Relaxed structures from a DFT study of these cases:
- interstitial P in Au (Fm-3m)
- P on Au's site in Au (Fm-3m)

They can include metastable forms and reference structures, such as a clean host or a free molecule. Learned potentials proposed many of the starting structures, and made any amorphous part.

A periodic cell (216 Au and 1 P atoms), relaxed in r2SCAN:
217
Lattice="0 12.3734 12.3734 12.3734 0 12.3734 12.3734 12.3734 0" pbc="T T T"
P 2.062 2.062 2.062
Au 8.267 6.205 2.062
Au 10.293 8.231 2.062
Au 6.205 8.267 2.062
Au 8.231 10.293 2.062
Au 4.134 4.134 4.134
Au 6.198 6.198 4.141
Au 8.249 8.249 4.136
Au 10.3 10.3 4.141
Au 12.364 12.364 4.134
Au 14.436 14.436 4.437
Au 8.267 2.062 6.205
Au 6.198 4.141 6.198
Au 4.141 6.198 6.198
Au 8.254 6.191 6.191
Au 10.307 8.244 6.191
Au 14.436 8.231 6.205
Au 2.062 8.267 6.205
Au 6.191 8.254 6.191
Au 8.244 10.307 6.191
Au 12.357 10.3 6.198
Au 10.3 12.357 6.198
Au 8.231 14.436 6.205
Au 14.436 12.309 6.256
Au 12.309 14.436 6.256
Au 16.562 14.436 6.256
Au 14.436 16.562 6.256
Au 10.293 2.062 8.231
Au 8.249 4.136 8.249
Au 10.307 6.191 8.244
Au 14.436 6.205 8.231
Au 4.136 8.249 8.249
Au 8.249 8.249 8.249
Au 12.362 8.249 8.249
Au 2.062 10.293 8.231
Au 6.191 10.307 8.244
Au 8.249 12.362 8.249
Au 6.205 14.436 8.231
Au 6.205 2.062 8.267
Au 2.062 6.205 8.267
Au 6.191 6.191 8.254
Au 10.307 10.307 8.254
Au 14.436 10.293 8.267
Au 18.564 10.307 8.254
Au 12.365 12.365 8.271
Au 16.507 12.365 8.271
Au 10.293 14.436 8.267
Au 14.436 14.436 8.252
Au 12.365 16.507 8.271
Au 16.507 16.507 8.271
Au 10.307 18.564 8.254
Au 8.231 2.062 10.293
Au 10.3 4.141 10.3
Au 8.244 6.191 10.307
Au 12.357 6.198 10.3
Au 2.062 8.231 10.293
Au 6.191 8.244 10.307
Au 10.307 8.254 10.307
Au 14.436 8.267 10.293
Au 18.564 8.254 10.307
Au 4.141 10.3 10.3
Au 8.254 10.307 10.307
Au 12.372 10.316 10.316
Au 16.499 10.316 10.316
Au 20.617 10.307 10.307
Au 6.198 12.357 10.3
Au 10.316 12.372 10.316
Au 14.436 12.376 10.315
Au 18.556 12.372 10.316
Au 8.267 14.436 10.293
Au 12.376 14.436 10.315
Au 16.495 14.436 10.315
Au 10.316 16.499 10.316
Au 14.436 16.495 10.315
Au 18.556 16.499 10.316
Au 8.254 18.564 10.307
Au 12.372 18.556 10.316
Au 16.499 18.556 10.316
Au 10.307 20.617 10.307
Au 14.436 6.256 12.309
Au 6.256 14.436 12.309
Au 22.615 14.436 12.309
Au 14.436 22.615 12.309
Au 12.364 4.134 12.364
Au 10.3 6.198 12.357
Au 8.249 8.249 12.362
Au 12.365 8.271 12.365
Au 16.507 8.271 12.365
Au 6.198 10.3 12.357
Au 10.316 10.316 12.372
Au 14.436 10.315 12.376
Au 18.556 10.316 12.372
Au 4.134 12.364 12.364
Au 8.271 12.365 12.365
Au 12.377 12.377 12.377
Au 16.494 12.377 12.377
Au 20.6 12.365 12.365
Au 10.315 14.436 12.376
Au 14.436 14.436 12.376
Au 18.556 14.436 12.376
Au 8.271 16.507 12.365
Au 12.377 16.494 12.377
Au 16.494 16.494 12.377
Au 20.6 16.507 12.365
Au 10.316 18.556 12.372
Au 14.436 18.556 12.376
Au 18.556 18.556 12.372
Au 12.365 20.6 12.365
Au 16.507 20.6 12.365
Au 14.436 4.437 14.436
Au 8.231 6.205 14.436
Au 12.309 6.256 14.436
Au 16.562 6.256 14.436
Au 6.205 8.231 14.436
Au 10.293 8.267 14.436
Au 14.436 8.252 14.436
Au 8.267 10.293 14.436
Au 12.376 10.315 14.436
Au 16.495 10.315 14.436
Au 6.256 12.309 14.436
Au 22.615 12.309 14.436
Au 10.315 12.376 14.436
Au 14.436 12.376 14.436
Au 18.556 12.376 14.436
Au 4.437 14.436 14.436
Au 8.252 14.436 14.436
Au 12.376 14.436 14.436
Au 16.495 14.436 14.436
Au 20.619 14.436 14.436
Au 24.435 14.436 14.436
Au 10.315 16.495 14.436
Au 14.436 16.495 14.436
Au 18.556 16.495 14.436
Au 6.256 16.562 14.436
Au 22.615 16.562 14.436
Au 12.376 18.556 14.436
Au 16.495 18.556 14.436
Au 14.436 20.619 14.436
Au 12.309 22.615 14.436
Au 16.562 22.615 14.436
Au 14.436 24.435 14.436
Au 12.365 8.271 16.507
Au 16.507 8.271 16.507
Au 10.316 10.316 16.499
Au 14.436 10.315 16.495
Au 18.556 10.316 16.499
Au 8.271 12.365 16.507
Au 12.377 12.377 16.494
Au 16.494 12.377 16.494
Au 20.6 12.365 16.507
Au 10.315 14.436 16.495
Au 14.436 14.436 16.495
Au 18.556 14.436 16.495
Au 8.271 16.507 16.507
Au 12.377 16.494 16.494
Au 16.494 16.494 16.494
Au 20.6 16.507 16.507
Au 24.738 16.507 16.507
Au 10.316 18.556 16.499
Au 14.436 18.556 16.495
Au 18.556 18.556 16.499
Au 22.673 18.571 16.514
Au 12.365 20.6 16.507
Au 16.507 20.6 16.507
Au 20.622 20.622 16.509
Au 18.571 22.673 16.514
Au 16.507 24.738 16.507
Au 14.436 6.256 16.562
Au 6.256 14.436 16.562
Au 22.615 14.436 16.562
Au 14.436 22.615 16.562
Au 10.307 8.254 18.564
Au 8.254 10.307 18.564
Au 12.372 10.316 18.556
Au 16.499 10.316 18.556
Au 10.316 12.372 18.556
Au 14.436 12.376 18.556
Au 18.556 12.372 18.556
Au 12.376 14.436 18.556
Au 16.495 14.436 18.556
Au 10.316 16.499 18.556
Au 14.436 16.495 18.556
Au 18.556 16.499 18.556
Au 22.673 16.514 18.571
Au 12.372 18.556 18.556
Au 16.499 18.556 18.556
Au 20.617 18.564 18.564
Au 24.731 18.571 18.571
Au 18.564 20.617 18.564
Au 16.514 22.673 18.571
Au 18.571 24.731 18.571
Au 10.307 10.307 20.617
Au 12.365 12.365 20.6
Au 16.507 12.365 20.6
Au 14.436 14.436 20.619
Au 12.365 16.507 20.6
Au 16.507 16.507 20.6
Au 20.622 16.509 20.622
Au 18.564 18.564 20.617
Au 16.509 20.622 20.622
Au 20.622 20.622 20.622
Au 24.736 20.622 20.622
Au 20.622 24.736 20.622
Au 14.436 12.309 22.615
Au 12.309 14.436 22.615
Au 16.562 14.436 22.615
Au 14.436 16.562 22.615
Au 18.571 16.514 22.673
Au 16.514 18.571 22.673
Au 24.731 22.673 22.673
Au 22.673 24.731 22.673
Au 14.436 14.436 24.435
Au 16.507 16.507 24.738
Au 18.571 18.571 24.731
Au 20.622 20.622 24.736
Au 22.673 22.673 24.731
Au 24.738 24.738 24.738

A periodic cell (215 Au and 1 P atoms), relaxed in r2SCAN:
216
Lattice="0 12.3734 12.3734 12.3734 0 12.3734 12.3734 12.3734 0" pbc="T T T"
P 12.373 12.373 0.621
Au 4.127 2.069 2.058
Au 2.069 4.127 2.058
Au 6.188 4.126 2.061
Au 4.126 6.188 2.061
Au 8.248 6.185 2.061
Au 6.185 8.248 2.061
Au 10.304 8.246 2.058
Au 8.246 10.304 2.058
Au 6.19 2.064 4.125
Au 4.128 4.128 4.126
Au 2.064 6.19 4.125
Au 6.187 6.187 4.124
Au 10.31 6.183 4.125
Au 8.245 8.245 4.126
Au 6.183 10.31 4.125
Au 10.301 10.301 4.148
Au 14.445 10.301 4.148
Au 10.301 14.445 4.148
Au 14.445 14.445 4.148
Au 12.373 12.373 4.198
Au 4.134 2.067 6.194
Au 2.067 4.134 6.194
Au 6.19 4.125 6.187
Au 4.125 6.19 6.187
Au 8.248 6.184 6.187
Au 6.184 8.248 6.187
Au 10.306 8.239 6.194
Au 8.239 10.306 6.194
Au 12.373 10.298 6.202
Au 10.298 12.373 6.202
Au 14.449 12.373 6.202
Au 12.373 14.449 6.202
Au 8.25 4.123 8.249
Au 6.187 6.187 8.249
Au 4.123 8.25 8.249
Au 6.191 2.063 8.251
Au 4.127 4.127 8.252
Au 2.063 6.191 8.251
Au 10.31 6.182 8.251
Au 8.246 8.246 8.252
Au 12.373 8.248 8.25
Au 16.501 8.246 8.252
Au 6.182 10.31 8.251
Au 10.309 10.309 8.254
Au 14.438 10.309 8.254
Au 8.248 12.373 8.25
Au 12.373 12.373 8.255
Au 16.499 12.373 8.25
Au 10.309 14.438 8.254
Au 14.438 14.438 8.254
Au 8.246 16.501 8.252
Au 12.373 16.499 8.25
Au 8.253 2.057 10.305
Au 6.188 4.124 10.311
Au 10.316 4.121 10.305
Au 4.124 6.188 10.311
Au 8.249 6.185 10.311
Au 12.373 6.191 10.306
Au 16.497 6.185 10.311
Au 6.185 8.249 10.311
Au 10.31 8.249 10.312
Au 14.437 8.249 10.312
Au 18.562 8.249 10.311
Au 2.057 8.253 10.305
Au 4.121 10.316 10.305
Au 8.249 10.31 10.312
Au 12.373 10.311 10.314
Au 16.498 10.31 10.312
Au 6.191 12.373 10.306
Au 10.311 12.373 10.314
Au 14.436 12.373 10.314
Au 18.556 12.373 10.306
Au 8.249 14.437 10.312
Au 12.373 14.436 10.314
Au 16.498 14.437 10.312
Au 6.185 16.497 10.311
Au 10.31 16.498 10.312
Au 14.437 16.498 10.312
Au 8.249 18.562 10.311
Au 12.373 18.556 10.306
Au 10.318 2.055 12.346
Au 2.055 10.318 12.346
Au 8.247 4.127 12.371
Au 12.373 4.122 12.359
Au 6.187 6.187 12.37
Au 10.311 6.186 12.37
Au 14.436 6.186 12.37
Au 4.127 8.247 12.371
Au 8.249 8.249 12.373
Au 12.373 8.248 12.373
Au 16.498 8.249 12.373
Au 6.186 10.311 12.37
Au 10.312 10.312 12.374
Au 14.435 10.312 12.374
Au 18.561 10.311 12.37
Au 4.122 12.373 12.359
Au 8.248 12.373 12.373
Au 12.373 12.373 12.375
Au 16.499 12.373 12.373
Au 20.625 12.373 12.359
Au 6.186 14.436 12.37
Au 10.312 14.435 12.374
Au 14.435 14.435 12.374
Au 18.561 14.436 12.37
Au 8.249 16.498 12.373
Au 12.373 16.499 12.373
Au 16.498 16.498 12.373
Au 10.311 18.561 12.37
Au 14.436 18.561 12.37
Au 12.373 20.625 12.359
Au 10.304 4.127 14.432
Au 8.248 6.188 14.435
Au 12.373 6.182 14.431
Au 6.188 8.248 14.435
Au 10.312 8.248 14.433
Au 14.435 8.248 14.433
Au 4.127 10.304 14.432
Au 8.248 10.312 14.433
Au 12.373 10.311 14.434
Au 16.499 10.312 14.433
Au 6.182 12.373 14.431
Au 10.311 12.373 14.434
Au 14.436 12.373 14.434
Au 18.565 12.373 14.431
Au 8.248 14.435 14.433
Au 12.373 14.436 14.434
Au 16.499 14.435 14.433
Au 20.62 14.443 14.432
Au 10.312 16.499 14.433
Au 14.435 16.499 14.433
Au 18.558 16.499 14.435
Au 12.373 18.565 14.431
Au 16.499 18.558 14.435
Au 14.443 20.62 14.432
Au 12.373 2.087 14.457
Au 2.087 12.373 14.457
Au 22.659 12.373 14.457
Au 12.373 22.659 14.457
Au 12.373 4.123 16.492
Au 10.31 6.19 16.498
Au 12.373 8.247 16.493
Au 8.25 8.25 16.496
Au 16.497 8.25 16.496
Au 6.19 10.31 16.498
Au 10.312 10.312 16.494
Au 14.435 10.312 16.494
Au 4.123 12.373 16.492
Au 8.247 12.373 16.493
Au 12.373 12.373 16.495
Au 16.5 12.373 16.493
Au 20.623 12.373 16.492
Au 10.312 14.435 16.494
Au 14.435 14.435 16.494
Au 18.557 14.437 16.498
Au 8.25 16.497 16.496
Au 12.373 16.5 16.493
Au 16.497 16.497 16.496
Au 20.619 16.501 16.499
Au 14.437 18.557 16.498
Au 18.56 18.56 16.497
Au 12.373 20.623 16.492
Au 16.501 20.619 16.499
Au 12.373 6.18 18.551
Au 10.312 8.252 18.559
Au 14.435 8.252 18.559
Au 8.252 10.312 18.559
Au 12.373 10.312 18.557
Au 16.495 10.312 18.559
Au 6.18 12.373 18.551
Au 10.312 12.373 18.557
Au 14.435 12.373 18.557
Au 18.567 12.373 18.551
Au 8.252 14.435 18.559
Au 12.373 14.435 18.557
Au 16.495 14.435 18.559
Au 20.613 14.441 18.568
Au 10.312 16.495 18.559
Au 14.435 16.495 18.559
Au 18.557 16.499 18.56
Au 22.68 16.508 18.568
Au 12.373 18.567 18.551
Au 16.499 18.557 18.56
Au 20.621 18.563 18.56
Au 14.441 20.613 18.568
Au 18.563 20.621 18.56
Au 16.508 22.68 18.568
Au 12.373 8.239 20.607
Au 10.313 10.313 20.623
Au 14.434 10.313 20.623
Au 8.239 12.373 20.607
Au 12.373 12.373 20.627
Au 16.508 12.373 20.607
Au 10.313 14.434 20.623
Au 14.434 14.434 20.623
Au 18.556 14.437 20.624
Au 12.373 16.508 20.607
Au 16.497 16.497 20.622
Au 14.437 18.556 20.624
Au 18.56 18.56 20.623
Au 22.683 18.564 20.624
Au 20.624 20.624 20.622
Au 18.564 22.683 20.624
Au 12.373 10.332 22.686
Au 10.332 12.373 22.686
Au 14.415 12.373 22.686
Au 12.373 14.415 22.686
Au 16.494 14.43 22.679
Au 14.43 16.494 22.679
Au 22.69 20.626 22.679
Au 20.626 22.69 22.679
Au 14.428 14.428 24.719
Au 16.5 16.5 24.744
Au 18.56 18.56 24.744
Au 20.62 20.62 24.744
Au 22.692 22.692 24.719

A periodic cell (215 Au and 1 P atoms), relaxed in r2SCAN:
216
Lattice="0 12.3734 12.3734 12.3734 0 12.3734 12.3734 12.3734 0" pbc="T T T"
Au 2.055 0.028 2.055
Au 4.121 2.068 2.057
Au 6.182 4.123 2.063
Au 8.239 6.179 2.067
Au 6.183 8.249 2.064
Au 8.246 10.315 2.069
Au 12.373 10.29 2.087
Au 4.127 0.003 4.127
Au 2.057 2.068 4.121
Au 6.185 2.063 4.124
Au 4.123 4.125 4.123
Au 8.246 4.121 4.127
Au 6.184 6.187 4.125
Au 10.306 6.179 4.134
Au 8.245 8.248 4.128
Au 12.373 8.255 4.123
Au 6.185 10.312 4.126
Au 10.304 10.315 4.127
Au 14.443 10.315 4.127
Au 12.373 12.388 4.122
Au 6.187 0.003 6.187
Au 4.124 2.063 6.185
Au 8.249 2.063 6.188
Au 2.063 4.123 6.182
Au 6.187 4.124 6.187
Au 10.31 4.123 6.191
Au 4.125 6.187 6.184
Au 8.248 6.187 6.19
Au 12.373 6.196 6.18
Au 2.064 8.249 6.183
Au 6.187 8.25 6.187
Au 10.31 8.249 6.19
Au 14.437 8.249 6.19
Au 4.126 10.312 6.185
Au 8.248 10.312 6.188
Au 12.373 10.316 6.182
Au 16.499 10.312 6.188
Au 10.311 12.377 6.186
Au 14.436 12.377 6.186
Au 8.249 14.436 6.185
Au 12.373 14.441 6.191
Au 8.246 0.003 8.246
Au 6.188 2.063 8.249
Au 4.127 4.121 8.246
Au 12.373 4.14 8.239
Au 2.067 6.179 8.239
Au 6.19 6.187 8.248
Au 4.128 8.248 8.245
Au 12.373 8.253 8.247
Au 2.069 10.315 8.246
Au 6.188 10.312 8.248
Au 10.312 10.314 8.248
Au 14.435 10.314 8.248
Au 18.558 10.312 8.248
Au 8.249 12.374 8.249
Au 12.373 12.374 8.248
Au 16.498 12.374 8.249
Au 6.185 14.436 8.249
Au 10.31 14.434 8.249
Au 14.437 14.434 8.249
Au 8.246 16.495 8.246
Au 12.373 16.496 8.248
Au 10.316 2.068 8.253
Au 8.25 4.125 8.25
Au 10.312 6.188 8.252
Au 14.435 6.188 8.252
Au 8.25 8.25 8.25
Au 16.497 8.25 8.25
Au 10.318 0.028 10.318
Au 8.253 2.068 10.316
Au 12.373 2.061 10.332
Au 6.191 4.123 10.31
Au 10.313 4.124 10.313
Au 14.434 4.124 10.313
Au 4.134 6.179 10.306
Au 8.252 6.188 10.312
Au 12.373 6.19 10.312
Au 16.495 6.188 10.312
Au 6.19 8.249 10.31
Au 18.557 8.249 10.31
Au 10.312 8.253 10.312
Au 14.435 8.253 10.312
Au 4.127 10.315 10.304
Au 8.248 10.314 10.312
Au 12.373 10.313 10.311
Au 16.499 10.314 10.312
Au 20.62 10.315 10.304
Au 6.186 12.377 10.311
Au 10.312 12.373 10.312
Au 14.435 12.373 10.312
Au 18.561 12.377 10.311
Au 8.249 14.434 10.31
Au 12.373 14.433 10.311
Au 16.498 14.434 10.31
Au 10.309 16.493 10.309
Au 14.438 16.493 10.309
Au 12.373 18.545 10.298
Au 10.301 20.599 10.301
Au 14.445 20.599 10.301
Au 10.332 2.061 12.373
Au 14.415 2.061 12.373
Au 8.239 4.14 12.373
Au 12.373 4.12 12.373
Au 16.508 4.14 12.373
Au 6.18 6.196 12.373
Au 10.312 6.19 12.373
Au 14.435 6.19 12.373
Au 18.567 6.196 12.373
Au 4.123 8.255 12.373
Au 8.247 8.253 12.373
Au 12.373 8.252 12.373
Au 16.5 8.253 12.373
Au 20.623 8.255 12.373
Au 2.087 10.29 12.373
Au 6.182 10.316 12.373
Au 10.311 10.313 12.373
Au 14.436 10.313 12.373
Au 18.565 10.316 12.373
Au 22.659 10.29 12.373
Au 4.122 12.388 12.373
Au 8.248 12.374 12.373
Au 12.373 12.372 12.373
Au 16.499 12.374 12.373
Au 20.625 12.388 12.373
Au 6.191 14.441 12.373
Au 10.311 14.433 12.373
Au 14.436 14.433 12.373
Au 18.555 14.441 12.373
Au 8.248 16.496 12.373
Au 12.373 16.492 12.373
Au 16.499 16.496 12.373
Au 10.298 18.545 12.373
Au 14.448 18.545 12.373
Au 12.373 20.549 12.373
P 12.373 24.126 12.373
Au 12.373 2.061 14.415
Au 10.313 4.124 14.434
Au 14.434 4.124 14.434
Au 8.252 6.188 14.435
Au 12.373 6.19 14.435
Au 16.495 6.188 14.435
Au 6.19 8.249 14.437
Au 10.312 8.253 14.435
Au 14.435 8.253 14.435
Au 4.127 10.315 14.443
Au 8.248 10.314 14.435
Au 12.373 10.313 14.436
Au 16.499 10.314 14.435
Au 6.186 12.377 14.436
Au 10.312 12.373 14.435
Au 14.435 12.373 14.435
Au 18.561 12.377 14.436
Au 22.692 12.401 14.428
Au 8.249 14.434 14.437
Au 12.373 14.433 14.436
Au 16.498 14.434 14.437
Au 20.626 14.442 14.43
Au 10.309 16.493 14.438
Au 14.438 16.493 14.438
Au 18.564 16.496 14.437
Au 12.373 18.545 14.448
Au 16.508 18.553 14.441
Au 10.301 20.599 14.445
Au 14.445 20.599 14.445
Au 12.373 4.14 16.508
Au 10.312 6.188 16.495
Au 14.435 6.188 16.495
Au 8.25 8.25 16.497
Au 12.373 8.253 16.5
Au 16.497 8.25 16.497
Au 6.188 10.312 16.499
Au 10.312 10.314 16.499
Au 14.435 10.314 16.499
Au 8.249 12.374 16.498
Au 12.373 12.374 16.499
Au 16.498 12.374 16.498
Au 20.62 12.376 16.5
Au 10.31 14.434 16.498
Au 14.437 14.434 16.498
Au 18.562 14.436 16.497
Au 22.69 14.442 16.494
Au 12.373 16.496 16.499
Au 16.501 16.495 16.501
Au 20.624 16.498 16.497
Au 14.441 18.553 16.508
Au 18.563 18.56 16.499
Au 16.501 20.621 16.501
Au 12.373 6.196 18.567
Au 10.31 8.249 18.557
Au 8.248 10.312 18.558
Au 12.373 10.316 18.565
Au 10.311 12.377 18.561
Au 14.436 12.377 18.561
Au 18.56 12.377 18.56
Au 12.373 14.441 18.555
Au 16.497 14.436 18.562
Au 14.437 16.496 18.564
Au 18.56 16.498 18.56
Au 22.683 16.496 18.556
Au 16.499 18.56 18.563
Au 20.621 18.56 18.557
Au 18.56 20.623 18.56
Au 12.373 8.255 20.623
Au 10.304 10.315 20.62
Au 12.373 12.388 20.625
Au 16.5 12.376 20.62
Au 14.43 14.442 20.626
Au 16.497 16.498 20.624
Au 18.557 18.56 20.621
Au 22.68 18.553 20.613
Au 20.619 20.621 20.619
Au 12.373 10.29 22.659
Au 14.428 12.401 22.692
Au 16.494 14.442 22.69
Au 18.556 16.496 22.683
Au 20.613 18.553 22.68
